Relaxed structures from a DFT study of an O vacancy holding one H in amorphous In-Ga-Zn oxide (In:Ga:Zn = 1:2:1)

They can include metastable forms and reference structures, such as a clean host or a free molecule. Learned potentials proposed many of the starting structures, and made any amorphous part.

A periodic cell (Ga36HIn18O98Zn18, charge +1), relaxed in r2SCAN:
171
Lattice="12.9293 0 0 0 12.9293 0 0 0 12.9293" pbc="T T T"
O 11.399 6.005 0.005
O 7.398 6.4 0.163
Zn 12.575 7.544 0.426
Ga 4.728 12.477 0.354
In 5.682 5.325 0.479
In 8.98 2.297 0.636
In 9.378 5.987 0.596
Ga 2.455 10.857 0.643
Ga 7.774 11.843 0.578
O 4.462 7.357 0.712
O 0.97 4.076 0.763
In 5.189 9.339 0.778
O 0.594 0.679 1.015
O 11.497 9.118 1.007
O 3.712 4.674 1.092
O 5.168 0.972 1.447
Ga 11.935 1.566 1.359
O 9.264 7.973 1.387
O 1.13 7.862 1.519
O 10.225 0.994 1.611
In 2.696 6.61 1.565
O 4.096 11.012 1.617
O 1.194 10.86 1.947
O 7.767 2.282 2.423
O 9.224 4.938 2.444
O 7.488 12.273 2.363
O 6.126 4.821 2.477
Ga 0.783 12.573 2.516
Ga 0.916 3.643 2.618
Ga 10.549 8.861 2.617
O 6.123 8.99 2.568
Zn 7.822 8.198 2.651
O 12.352 2.569 2.845
Zn 0.6 9.203 2.778
Ga 6.205 0.992 3.002
Ga 7.686 4.056 3.039
O 2.502 2.876 3.225
In 4.193 4.258 3.222
O 9.029 9.746 3.208
Zn 9.267 0.971 3.266
O 12.173 12.872 3.45
O 11.102 7.22 3.467
Zn 3.633 11.493 3.457
O 0.517 5.13 3.581
O 3.353 6.18 3.568
O 5.012 2.434 3.803
O 11.827 9.663 3.826
Ga 8.157 11.206 3.777
O 2.127 12.827 3.774
Ga 9.772 6.009 3.87
O 4.726 0.015 4.082
Ga 3.333 1.414 4.105
O 8.325 7.075 4.178
Ga 5.582 9.383 4.291
O 3.806 9.842 4.419
Ga 11.884 1.641 4.534
O 1.007 8.181 4.461
O 9.449 12.293 4.497
O 7.095 1.018 4.742
O 10.078 1.971 4.749
O 6.654 10.795 4.764
O 7.721 4.057 4.87
Ga 12.086 7.931 4.914
In 11.463 11.45 4.861
Zn 12.11 4.69 5.043
In 1.701 6.113 5.019
Zn 4.652 6.599 5.138
O 10.249 5.006 5.299
O 5.982 7.898 5.287
In 6.085 2.949 5.549
O 12.764 2.963 5.478
O 4.84 4.683 5.483
In 2.305 9.27 5.726
Zn 1.282 12.662 5.732
Ga 7.719 7.495 5.836
In 5.946 12.475 5.844
O 2.526 1.467 5.901
O 0.755 10.756 5.915
O 12.333 0.382 5.966
O 12.715 6.368 5.957
In 8.807 0.953 6.084
O 3.092 7.277 6.237
O 2.101 4.445 6.309
Ga 8.816 4.41 6.351
O 11.004 8.226 6.387
Ga 1.307 2.843 6.51
O 10.779 11.369 6.826
O 5.051 1.631 6.916
O 8.067 8.968 6.893
O 8.054 6.058 6.979
O 4.354 11.932 7.01
O 7.708 12.376 7.024
O 7.545 2.648 7.14
Zn 3.737 4.876 7.093
Ga 3.493 0.617 7.394
Ga 11.405 0.042 7.566
In 10.062 9.585 7.58
O 1.851 12.578 7.736
O 10.005 1.206 7.807
In 12.232 7.18 7.85
O 2.487 9.463 7.839
O 5.006 8.603 8.049
O 9.556 4.278 8.082
In 0.729 10.751 8.104
Ga 3.284 7.626 8.211
Zn 4.314 10.417 8.154
Ga 6.209 2.093 8.348
O 0.86 2.446 8.251
Ga 6.805 8.872 8.286
O 1.256 6.912 8.532
O 4.078 5.933 8.567
O 12.104 9.28 8.64
Ga 8.807 6.078 8.721
Ga 7.786 11.845 8.745
O 12.511 12.518 8.925
Ga 9.757 2.662 8.954
Ga 1.116 0.783 9.087
O 6.511 10.541 9.111
O 9.163 10.47 9.148
O 6.234 0.443 9.202
O 3.158 1.175 9.235
O 10.575 6.692 9.153
O 7.78 7.701 9.296
O 5.246 3.29 9.376
Zn 5.486 5.189 9.623
Zn 0.175 3.501 9.759
O 11.312 2.544 9.911
O 8.244 2.527 10.125
Zn 3.441 2.922 10.126
O 7.644 5.339 10.089
O 4.014 10.965 10.106
Zn 4.368 12.887 10.127
O 3.103 8.007 10.254
O 1.051 10.406 10.302
O 8.595 12.547 10.291
In 1.377 6.276 10.457
Ga 12.421 9.436 10.474
O 2.002 4.172 10.587
O 12.435 5.125 10.694
Ga 2.711 9.79 10.707
Ga 9.573 11.105 10.843
O 0.694 1.316 10.859
Zn 5.79 10.407 10.89
In 7.174 0.933 11.017
Ga 11.165 6.576 10.976
Ga 11.76 1.307 11.195
In 7.299 7.269 11.242
O 12.67 7.764 11.236
Ga 7.811 3.946 11.251
O 5.261 5.991 11.357
O 11 10.102 11.387
H 11.024 12.91 11.508
O 5.22 0.6 11.729
Ga 4.056 7.339 11.747
O 9.603 7.523 11.684
O 5.712 8.662 11.695
O 3.219 2.547 12.207
O 2.442 6.207 12.269
Zn 1.847 1.089 12.439
O 6.45 3.455 12.42
O 9.168 4.053 12.507
O 3.034 9.5 12.51
Ga 2.458 4.236 12.556
Zn 12.255 4.286 12.576
O 8.82 10.579 12.579
O 11.59 2.469 12.702
O 2.916 12.41 12.686
O 8.015 0.614 12.84
Ga 10.01 9.057 12.788
O 6.103 11.194 12.791
Zn 5.01 2.263 12.893

A periodic cell (Ga36HIn18O98Zn18, charge +1), relaxed in HSE06:
171
Lattice="12.9293 0 0 0 12.9293 0 0 0 12.9293" pbc="T T T"
O 11.387 6.01 0.001
O 7.411 6.37 0.148
Zn 12.574 7.555 0.421
Ga 4.741 12.475 0.356
In 5.691 5.319 0.475
In 9.382 5.982 0.604
Ga 2.465 10.864 0.647
Ga 7.777 11.841 0.567
In 8.911 2.294 0.658
O 4.456 7.367 0.708
O 0.988 4.113 0.784
In 5.189 9.338 0.783
O 0.58 0.662 1.011
O 11.485 9.116 1.011
O 3.726 4.686 1.083
Ga 11.937 1.58 1.345
O 5.181 0.966 1.445
O 9.262 7.964 1.386
O 1.126 7.831 1.533
O 10.219 1.051 1.601
In 2.704 6.609 1.552
O 4.101 11.004 1.619
O 1.207 10.856 1.95
O 7.514 12.275 2.348
O 7.741 2.297 2.439
O 6.116 4.824 2.475
O 9.203 4.959 2.457
Ga 0.769 12.565 2.513
Ga 0.916 3.652 2.631
Ga 10.546 8.858 2.62
O 6.12 8.986 2.565
Zn 7.825 8.197 2.662
O 12.376 2.55 2.845
Zn 0.602 9.194 2.776
Ga 6.185 1.015 3.013
Ga 7.674 4.072 3.054
O 2.507 2.888 3.225
In 4.19 4.261 3.215
O 9.029 9.745 3.203
Zn 9.266 0.952 3.257
O 12.157 12.861 3.438
O 11.094 7.23 3.485
Zn 3.625 11.498 3.456
O 0.501 5.118 3.611
O 3.333 6.167 3.555
O 5.001 2.443 3.808
O 11.821 9.665 3.832
Ga 8.149 11.202 3.76
O 2.114 12.832 3.765
Ga 9.768 6.018 3.88
O 4.711 0.027 4.085
Ga 3.317 1.419 4.108
O 8.328 7.085 4.196
Ga 5.576 9.383 4.286
O 3.807 9.853 4.435
Ga 11.876 1.637 4.529
O 1.002 8.184 4.473
O 9.432 12.284 4.491
O 7.078 1.016 4.746
O 10.07 1.946 4.746
O 6.645 10.801 4.746
In 11.431 11.456 4.835
O 7.707 4.055 4.881
Ga 12.085 7.937 4.926
In 1.687 6.116 5.016
Zn 12.105 4.69 5.081
Zn 4.64 6.602 5.122
O 10.235 5.001 5.296
O 5.979 7.896 5.274
O 12.744 2.95 5.495
O 4.835 4.686 5.476
In 6.069 2.956 5.551
In 2.31 9.259 5.729
Zn 1.274 12.647 5.731
Ga 7.707 7.497 5.846
In 5.946 12.47 5.831
O 12.326 0.366 5.945
O 2.517 1.468 5.896
O 0.782 10.737 5.936
O 12.715 6.378 5.973
In 8.789 0.965 6.085
O 3.084 7.272 6.233
O 2.085 4.447 6.299
Ga 8.806 4.424 6.354
O 11.019 8.23 6.405
Ga 1.301 2.842 6.503
O 10.772 11.365 6.797
O 5.027 1.658 6.912
O 8.071 8.96 6.904
O 8.055 6.066 6.99
O 4.381 11.951 7.023
O 7.697 12.388 7.022
O 7.521 2.643 7.138
Zn 3.719 4.89 7.077
Ga 3.491 0.622 7.387
Ga 11.4 0.032 7.542
In 10.07 9.595 7.565
O 1.861 12.574 7.729
O 10.007 1.204 7.793
O 2.504 9.455 7.834
In 12.236 7.189 7.863
O 5.022 8.611 8.042
O 9.538 4.267 8.079
In 0.746 10.744 8.103
O 0.878 2.447 8.248
Ga 3.306 7.636 8.213
Zn 4.319 10.422 8.155
Ga 6.183 2.096 8.34
Ga 6.817 8.872 8.3
O 4.084 5.942 8.552
O 1.244 6.921 8.557
O 12.111 9.287 8.64
Ga 8.81 6.072 8.732
Ga 7.792 11.837 8.734
Ga 9.764 2.655 8.95
O 12.519 12.511 8.887
Ga 1.115 0.777 9.07
O 6.529 10.536 9.125
O 9.177 10.471 9.131
O 6.239 0.457 9.199
O 3.165 1.165 9.227
O 10.582 6.675 9.157
O 7.77 7.688 9.309
O 5.24 3.29 9.384
Zn 5.473 5.186 9.628
Zn 0.176 3.506 9.751
O 11.324 2.542 9.894
Zn 3.429 2.906 10.132
O 7.663 5.334 10.105
O 4.024 10.963 10.11
Zn 4.386 12.889 10.12
O 8.274 2.524 10.152
O 3.124 8.016 10.256
O 1.061 10.395 10.289
O 8.59 12.528 10.284
In 1.378 6.269 10.462
Ga 12.424 9.441 10.471
O 2.001 4.172 10.598
O 12.445 5.137 10.7
Ga 2.718 9.79 10.708
O 0.705 1.285 10.842
Ga 9.572 11.091 10.834
Zn 5.789 10.392 10.897
In 7.191 0.929 10.999
Ga 11.17 6.584 10.979
Ga 11.776 1.318 11.188
In 7.301 7.257 11.248
O 12.667 7.772 11.239
Ga 7.828 3.946 11.265
O 5.273 5.997 11.36
O 11.003 10.105 11.383
H 11.023 12.924 11.497
O 5.244 0.591 11.727
Ga 4.065 7.339 11.746
O 9.607 7.53 11.685
O 5.73 8.656 11.716
O 3.216 2.547 12.215
O 2.455 6.208 12.255
Zn 1.841 1.077 12.438
O 6.455 3.458 12.426
O 9.164 4.034 12.543
O 3.031 9.511 12.51
Ga 2.464 4.237 12.56
Zn 12.274 4.305 12.586
O 8.823 10.577 12.57
O 11.661 2.477 12.683
O 2.932 12.413 12.701
O 8.015 0.608 12.823
Ga 10.007 9.056 12.787
O 6.103 11.186 12.803
Zn 5.016 2.251 12.881

A periodic cell (Ga36In18O99Zn18), relaxed in r2SCAN:
171
Lattice="12.9293 0 0 0 12.9293 0 0 0 12.9293" pbc="T T T"
Zn 5.024 2.239 0.044
O 7.429 6.268 0.101
O 6.181 11.251 0.119
Zn 12.573 7.5 0.44
Ga 4.714 12.433 0.423
In 5.63 5.359 0.456
In 9.396 5.899 0.6
Ga 2.454 10.747 0.648
O 4.477 7.416 0.702
Ga 7.876 11.93 0.706
O 0.934 4.053 0.754
In 5.324 9.362 0.807
O 0.66 0.624 1.021
O 11.509 9.073 1.008
O 3.667 4.709 1.107
Ga 12.024 1.547 1.268
O 10.315 0.96 1.425
O 9.276 7.903 1.385
O 5.09 0.943 1.516
O 1.122 7.833 1.545
In 2.726 6.646 1.582
O 4.061 10.903 1.644
O 1.185 10.794 1.948
O 7.541 2.306 2.455
O 6.07 4.887 2.472
O 9.18 4.941 2.471
O 7.769 12.421 2.517
Ga 0.792 12.508 2.511
Ga 0.893 3.642 2.612
Ga 10.55 8.816 2.609
O 6.134 8.898 2.622
Zn 7.863 8.191 2.651
O 12.367 2.514 2.795
Zn 0.583 9.161 2.807
Zn 9.123 1.253 2.868
Ga 6.191 1.074 3.047
Ga 7.625 4.051 2.988
O 9.043 9.77 3.121
O 2.477 2.891 3.233
In 4.171 4.285 3.248
O 11.089 7.175 3.497
Zn 3.655 11.472 3.469
O 12.21 12.784 3.489
O 0.47 5.111 3.591
O 3.346 6.209 3.589
O 2.152 12.814 3.734
O 4.946 2.448 3.845
O 11.823 9.604 3.839
Ga 9.745 5.966 3.899
Ga 8.309 11.218 3.888
O 4.725 0.01 4.097
Ga 3.313 1.406 4.084
O 8.368 7.119 4.213
Ga 5.654 9.38 4.33
O 3.878 9.835 4.45
Ga 11.847 1.569 4.45
O 10.018 1.788 4.512
O 0.995 8.149 4.5
O 7.054 1.034 4.822
O 7.679 4.09 4.848
O 6.709 10.817 4.76
Ga 12.053 7.91 4.942
Zn 12.062 4.669 5.049
In 1.669 6.1 5.013
In 11.614 11.359 4.968
O 9.57 11.956 4.985
Zn 4.683 6.616 5.188
O 10.195 4.951 5.337
O 12.688 2.92 5.441
O 6.031 7.913 5.371
O 4.817 4.699 5.506
In 6.071 2.961 5.555
In 2.362 9.235 5.705
Zn 1.27 12.679 5.698
O 0.86 10.764 5.775
O 2.468 1.423 5.896
Ga 7.796 7.52 5.869
In 5.913 12.463 5.858
O 12.311 0.419 5.984
In 8.837 0.847 5.969
O 12.662 6.339 5.973
O 3.077 7.234 6.24
O 2.072 4.408 6.253
Ga 8.716 4.392 6.387
O 11.012 8.304 6.43
Ga 1.244 2.825 6.468
O 4.984 1.629 6.899
O 8.032 6.071 7.014
O 8.148 8.978 6.958
O 4.287 11.896 7
Zn 3.685 4.847 7.1
O 11.412 11.23 7.098
O 7.619 12.486 7.091
O 7.462 2.777 7.194
Ga 3.452 0.579 7.371
Ga 11.42 0.114 7.607
O 9.955 1.223 7.741
In 10.102 9.683 7.705
O 2.445 9.447 7.816
O 1.712 12.525 7.769
In 12.183 7.142 7.869
O 4.948 8.508 8.008
In 0.625 10.66 7.99
O 9.516 4.27 8.108
O 0.912 2.488 8.248
Ga 3.226 7.587 8.214
Ga 6.749 8.759 8.227
Zn 4.353 10.374 8.181
Ga 6.115 2.123 8.325
O 1.226 6.873 8.523
O 3.985 5.88 8.601
O 12.081 9.182 8.718
Ga 8.778 6.046 8.762
Ga 7.682 11.818 8.764
O 6.451 10.45 8.898
Ga 9.733 2.657 8.951
Ga 1.2 0.824 9.094
O 9.411 11.062 9.079
O 6.189 0.51 9.215
O 3.17 1.151 9.199
O 10.541 6.67 9.175
O 12.364 12.908 9.154
O 7.788 7.706 9.312
O 5.175 3.31 9.374
Zn 0.156 3.562 9.706
Zn 5.422 5.197 9.68
O 11.329 2.589 9.845
O 7.603 5.288 10.096
O 4.098 10.941 10.124
Zn 4.328 12.853 10.149
Zn 3.423 2.91 10.172
O 3.068 8.04 10.218
O 1.018 10.448 10.229
O 8.378 2.406 10.339
In 1.374 6.29 10.465
Ga 12.41 9.449 10.531
O 1.975 4.163 10.62
Ga 2.702 9.848 10.648
Ga 11.874 1.047 10.742
O 12.429 5.154 10.661
O 7.734 11.862 10.7
O 0.806 1.236 10.885
Zn 6.12 10.542 10.899
Ga 11.148 6.592 10.994
Ga 9.622 11.417 11.002
In 7.056 0.875 11.077
O 10.361 0.19 11.329
Ga 7.78 3.944 11.337
O 5.245 6.157 11.336
In 7.287 7.279 11.259
O 12.673 7.768 11.273
O 10.913 10.075 11.329
O 9.597 7.524 11.7
O 5.852 8.81 11.726
O 5.122 0.567 11.78
Ga 3.979 7.448 11.768
O 3.223 2.548 12.243
O 6.252 3.552 12.3
O 2.437 6.231 12.273
O 2.962 9.422 12.439
Zn 1.913 1.046 12.479
O 11.739 2.357 12.526
O 9.225 3.97 12.471
Zn 12.252 4.236 12.501
In 9.627 1.88 12.6
Ga 2.434 4.235 12.574
O 2.917 12.316 12.713
Ga 10.011 9.088 12.788
O 8.978 10.692 12.791
O 7.921 0.717 12.918
O 11.409 5.956 12.922

A periodic cell (Ga36HIn18O98Zn18, net moment 1 μB), relaxed in r2SCAN:
171
Lattice="12.9293 0 0 0 12.9293 0 0 0 12.9293" pbc="T T T"
Zn 5.056 2.287 0.002
O 6.17 11.237 0.043
Ga 11.044 10.762 0.323
In 9.355 5.889 0.417
O 7.335 6.674 0.379
Zn 12.511 7.546 0.382
Ga 4.756 12.483 0.428
In 5.713 5.406 0.573
Ga 2.427 10.852 0.558
Ga 7.809 12.029 0.617
In 8.836 2.456 0.732
O 4.429 7.402 0.705
In 5.227 9.368 0.719
O 1 4.044 0.77
O 0.562 0.719 1.021
O 3.731 4.719 1.132
O 11.568 9.168 1.091
Ga 11.886 1.615 1.355
O 5.122 0.997 1.502
O 1.105 7.877 1.462
O 10.156 1.107 1.587
In 2.679 6.639 1.617
O 4.029 11.022 1.575
O 9.505 7.339 1.857
O 1.145 10.88 1.851
O 9.203 4.697 2.304
Zn 7.763 7.967 2.378
O 7.53 12.393 2.419
O 7.671 2.258 2.519
O 6.1 8.861 2.504
Ga 0.771 12.583 2.498
Ga 0.941 3.631 2.618
O 6.124 4.831 2.558
Ga 10.537 8.753 2.602
Zn 0.523 9.2 2.724
O 12.342 2.6 2.849
O 8.949 9.705 2.773
Ga 6.192 1.007 3.054
Ga 7.678 4.047 3.123
O 2.516 2.856 3.224
Zn 9.245 0.879 3.257
In 4.198 4.266 3.286
Zn 3.619 11.462 3.433
O 12.165 12.91 3.431
Ga 9.799 6.107 3.492
O 11.309 7.211 3.513
O 0.607 5.146 3.559
O 3.382 6.208 3.599
Ga 8.216 11.094 3.64
O 2.137 12.807 3.731
O 11.774 9.683 3.828
O 4.988 2.412 3.888
Ga 3.331 1.387 4.111
O 8.312 7.035 4.113
O 4.734 12.889 4.084
Ga 5.604 9.262 4.217
O 1.043 8.237 4.446
O 9.463 12.172 4.43
Ga 11.859 1.677 4.543
O 3.875 9.859 4.454
O 6.723 10.663 4.635
O 7.021 0.989 4.844
O 10.036 1.876 4.764
In 11.494 11.474 4.834
O 7.739 3.994 4.945
Zn 12.112 4.786 4.926
O 10.255 5.088 5.011
Ga 12.14 7.978 4.954
In 1.742 6.112 5.051
Zn 4.68 6.564 5.295
O 6.014 7.875 5.334
O 12.696 3.036 5.482
O 4.874 4.666 5.471
In 6.09 2.912 5.634
In 2.336 9.288 5.733
Ga 7.807 7.509 5.76
In 6.007 12.261 5.751
Zn 1.316 12.689 5.768
O 2.512 1.445 5.891
O 0.796 10.796 5.912
O 12.365 0.434 5.969
O 12.764 6.39 5.979
In 8.75 0.93 6.132
Ga 8.964 4.575 6.206
O 3.082 7.3 6.242
O 2.132 4.41 6.296
O 11.044 8.291 6.407
Ga 1.267 2.842 6.467
O 10.842 11.379 6.787
O 8.133 6.114 6.947
O 8.113 8.956 6.875
O 7.767 12.201 6.926
Zn 3.822 4.453 7.129
O 4.472 12.1 7.083
O 4.702 2.229 7.248
O 7.469 2.503 7.205
Ga 3.523 0.716 7.505
Ga 11.413 0.04 7.552
In 10.049 9.658 7.579
O 9.971 1.138 7.849
O 2.525 9.526 7.844
O 1.913 12.613 7.774
In 12.258 7.217 7.85
O 9.547 4.26 7.963
O 4.94 8.488 8
In 0.766 10.773 8.105
O 0.888 2.452 8.233
Ga 3.293 7.49 8.176
Ga 6.744 8.726 8.172
Zn 4.367 10.435 8.153
Ga 6.181 2.148 8.469
O 4.096 5.751 8.48
O 1.3 6.934 8.54
O 12.088 9.322 8.65
Ga 8.804 6.093 8.726
Ga 7.61 11.809 8.696
O 6.407 10.423 8.838
Ga 9.728 2.676 8.885
O 12.54 12.521 8.898
O 6.407 0.423 9.067
Ga 1.1 0.802 9.104
O 10.607 6.67 9.059
O 9.3 10.839 9.098
O 7.781 7.709 9.288
O 3.111 1.15 9.406
Zn 5.476 5.176 9.635
Zn 0.204 3.522 9.714
O 11.303 2.633 9.829
O 5.425 3.202 9.8
O 7.544 5.258 9.975
O 8.26 2.415 10.101
O 4.078 10.916 10.136
Zn 3.51 2.894 10.248
O 3.144 7.92 10.232
O 1.105 10.373 10.298
In 1.385 6.268 10.467
Ga 12.429 9.46 10.466
O 2.051 4.162 10.617
O 12.479 5.121 10.649
Ga 2.768 9.707 10.637
Zn 3.807 12.757 10.613
O 7.706 11.766 10.716
Zn 6.007 10.499 10.818
O 0.618 1.309 10.874
Ga 11.13 6.49 10.919
Ga 9.419 11.019 10.927
In 7.087 0.834 10.977
Ga 11.669 1.408 11.146
Ga 7.706 3.858 11.155
O 12.591 7.775 11.196
H 10.714 0.176 11.269
In 7.29 7.226 11.261
O 5.319 6.025 11.389
O 11.14 10.411 11.361
O 9.42 6.918 11.48
O 5.787 8.752 11.653
O 5.172 0.591 11.76
Ga 4.05 7.322 11.771
O 3.222 2.537 12.299
O 2.445 6.208 12.281
O 9.123 4.009 12.356
Zn 1.773 1.171 12.482
O 3.034 9.484 12.463
O 6.48 3.535 12.558
Ga 2.496 4.256 12.595
Zn 12.313 4.3 12.575
O 2.914 12.425 12.569
O 11.626 2.501 12.677
O 7.942 0.788 12.813
O 9.178 10.987 12.844
O 11.458 5.977 12.918

A periodic cell (Ga36HIn18O98Zn18, net moment 1 μB), relaxed in HSE06:
171
Lattice="12.9293 0 0 0 12.9293 0 0 0 12.9293" pbc="T T T"
O 11.451 5.974 -0.001
O 6.18 11.235 0.038
Ga 11.056 10.764 0.328
In 9.359 5.897 0.438
O 7.338 6.637 0.362
Zn 12.502 7.55 0.387
Ga 4.779 12.488 0.428
In 5.719 5.391 0.553
Ga 2.45 10.878 0.58
Ga 7.821 12.025 0.61
O 4.431 7.408 0.686
In 5.225 9.37 0.717
In 8.833 2.44 0.751
O 1.013 4.06 0.78
O 0.562 0.699 1.024
O 3.739 4.725 1.109
O 11.573 9.178 1.117
Ga 11.895 1.605 1.357
O 5.138 1.003 1.493
O 1.101 7.84 1.477
O 10.162 1.129 1.606
In 2.695 6.641 1.575
O 4.054 11.037 1.581
O 9.496 7.352 1.866
O 1.169 10.878 1.867
O 9.186 4.724 2.332
Zn 7.768 7.989 2.42
O 7.529 12.395 2.405
O 7.664 2.277 2.517
O 6.106 4.825 2.543
O 6.098 8.881 2.498
Ga 0.767 12.575 2.505
Ga 0.933 3.638 2.627
Ga 10.529 8.758 2.616
Zn 0.518 9.19 2.718
O 8.947 9.71 2.807
O 12.361 2.575 2.853
Ga 6.181 1.026 3.058
Ga 7.663 4.061 3.129
O 2.514 2.868 3.224
Zn 9.229 0.886 3.268
In 4.187 4.26 3.261
Zn 3.624 11.477 3.442
O 12.159 12.898 3.427
Ga 9.791 6.111 3.518
O 11.284 7.226 3.538
O 0.564 5.131 3.579
O 3.356 6.191 3.568
Ga 8.192 11.108 3.636
O 2.131 12.813 3.732
O 11.769 9.689 3.845
O 4.978 2.429 3.887
Ga 3.32 1.398 4.126
O 8.316 7.047 4.137
O 4.724 12.915 4.09
Ga 5.601 9.291 4.212
O 3.858 9.846 4.432
O 9.442 12.174 4.419
Ga 11.854 1.671 4.546
O 1.031 8.238 4.458
O 6.699 10.698 4.635
O 7.022 1 4.832
O 10.034 1.862 4.776
In 11.439 11.484 4.807
O 7.705 4.008 4.95
Zn 12.097 4.774 4.983
O 10.234 5.079 5.029
In 1.703 6.135 5.014
Ga 12.127 7.99 4.969
Zn 4.665 6.591 5.19
O 6.011 7.884 5.298
O 12.688 3.015 5.502
O 4.852 4.684 5.483
In 6.059 2.925 5.639
In 2.347 9.274 5.729
Ga 7.788 7.51 5.775
In 6.001 12.301 5.76
Zn 1.299 12.666 5.759
O 2.494 1.439 5.89
O 0.831 10.763 5.942
O 12.353 0.409 5.951
O 12.752 6.404 5.992
In 8.728 0.966 6.146
Ga 8.935 4.575 6.216
O 3.078 7.27 6.233
O 2.087 4.426 6.259
O 11.049 8.297 6.432
Ga 1.275 2.835 6.466
O 10.828 11.373 6.763
O 8.116 8.949 6.891
O 7.754 12.234 6.934
O 8.122 6.117 6.961
O 4.458 12.014 7.048
O 4.805 1.982 7.144
Zn 3.727 4.747 7.078
O 7.477 2.526 7.196
Ga 11.407 0.025 7.533
Ga 3.526 0.64 7.482
In 10.055 9.666 7.575
O 9.981 1.142 7.839
O 2.537 9.478 7.84
O 1.909 12.589 7.764
In 12.251 7.221 7.863
O 9.539 4.257 7.966
O 4.97 8.496 7.983
In 0.781 10.751 8.104
O 0.902 2.45 8.232
Ga 3.287 7.562 8.192
Ga 6.766 8.729 8.198
Zn 4.394 10.414 8.169
Ga 6.175 2.099 8.429
O 4.063 5.829 8.548
O 1.277 6.947 8.565
Ga 8.81 6.085 8.735
O 12.095 9.326 8.654
Ga 7.63 11.805 8.699
Ga 9.735 2.673 8.883
O 6.439 10.417 8.873
O 12.546 12.512 8.866
O 6.454 0.413 9.089
Ga 1.101 0.792 9.084
O 10.614 6.654 9.067
O 9.313 10.833 9.098
O 7.782 7.692 9.306
O 3.113 1.116 9.381
Zn 5.479 5.158 9.633
O 5.363 3.201 9.678
Zn 0.195 3.521 9.708
O 11.305 2.625 9.83
O 7.558 5.245 9.981
O 8.287 2.418 10.126
O 4.09 10.913 10.146
Zn 3.48 2.875 10.211
O 3.152 7.954 10.249
O 1.113 10.364 10.287
In 1.388 6.254 10.463
Ga 12.437 9.459 10.465
O 2.037 4.154 10.614
Zn 3.834 12.761 10.612
O 12.484 5.125 10.661
Ga 2.775 9.727 10.67
O 7.749 11.777 10.724
Zn 6.029 10.5 10.839
O 0.625 1.278 10.859
Ga 11.135 6.487 10.93
Ga 9.449 11.032 10.926
In 7.122 0.835 10.982
Ga 11.687 1.403 11.144
Ga 7.746 3.865 11.17
O 12.58 7.78 11.207
H 10.729 0.167 11.274
In 7.3 7.212 11.269
O 5.334 6.029 11.379
O 11.157 10.414 11.367
O 9.421 6.889 11.488
O 5.809 8.748 11.671
O 5.204 0.588 11.755
Ga 4.071 7.32 11.752
O 3.216 2.535 12.28
O 2.462 6.2 12.254
O 9.116 4 12.412
Zn 1.77 1.157 12.477
O 6.454 3.541 12.504
O 3.034 9.508 12.488
Ga 2.494 4.249 12.583
Zn 12.317 4.303 12.59
O 2.939 12.433 12.577
O 11.661 2.487 12.676
O 7.956 0.787 12.816
O 9.197 10.992 12.846
Zn 5.05 2.28 12.91
